Relaxed crystal structures

CdSb2I2 (R-3m), relaxed in r2SCAN+D4:
{"group": "R-3m", "cell": {"a": 4.188, "c": 36.361}, "sites": [["Cd", "3a", 0, 0, 0], ["I", "6c", 0, 0, 0.3815], ["Sb", "6c", 0, 0, 0.145]]}

CdSb2Br2 (R-3m), relaxed in r2SCAN+D4:
{"group": "R-3m", "cell": {"a": 4.057, "c": 34.574}, "sites": [["Cd", "3a", 0, 0, 0], ["Br", "6c", 0, 0, 0.3777], ["Sb", "6c", 0, 0, 0.1432]]}

CdAs2Cl2 (R-3m), relaxed in r2SCAN+D4:
{"group": "R-3m", "cell": {"a": 3.691, "c": 32.604}, "sites": [["Cd", "3a", 0, 0, 0], ["Cl", "6c", 0, 0, 0.3798], ["As", "6c", 0, 0, 0.1462]]}

ZnAs2Cl2 (R-3m), relaxed in r2SCAN+D4:
{"group": "R-3m", "cell": {"a": 3.558, "c": 32.511}, "sites": [["Zn", "3a", 0, 0, 0], ["Cl", "6c", 0, 0, 0.375], ["As", "6c", 0, 0, 0.1456]]}

Lu2GeI2 (R-3m), relaxed in r2SCAN+D4:
{"group": "R-3m", "cell": {"a": 4.137, "c": 31.556}, "sites": [["Lu", "6c", 0, 0, 0.3806], ["Ge", "3a", 0, 0, 0], ["I", "6c", 0, 0, 0.2235]]}

Bi2CdI2 (R-3m), relaxed in r2SCAN+D4:
{"group": "R-3m", "cell": {"a": 4.3, "c": 35.759}, "sites": [["Cd", "3a", 0, 0, 0], ["I", "6c", 0, 0, 0.3811], ["Bi", "6c", 0, 0, 0.1905]]}

CdSb2I2 (R-3m), relaxed in vdW-DF-cx:
{"group": "R-3m", "cell": {"a": 4.175, "c": 34.407}, "sites": [["Cd", "3a", 0, 0, 0], ["I", "6c", 0, 0, 0.3843], ["Sb", "6c", 0, 0, 0.1899]]}
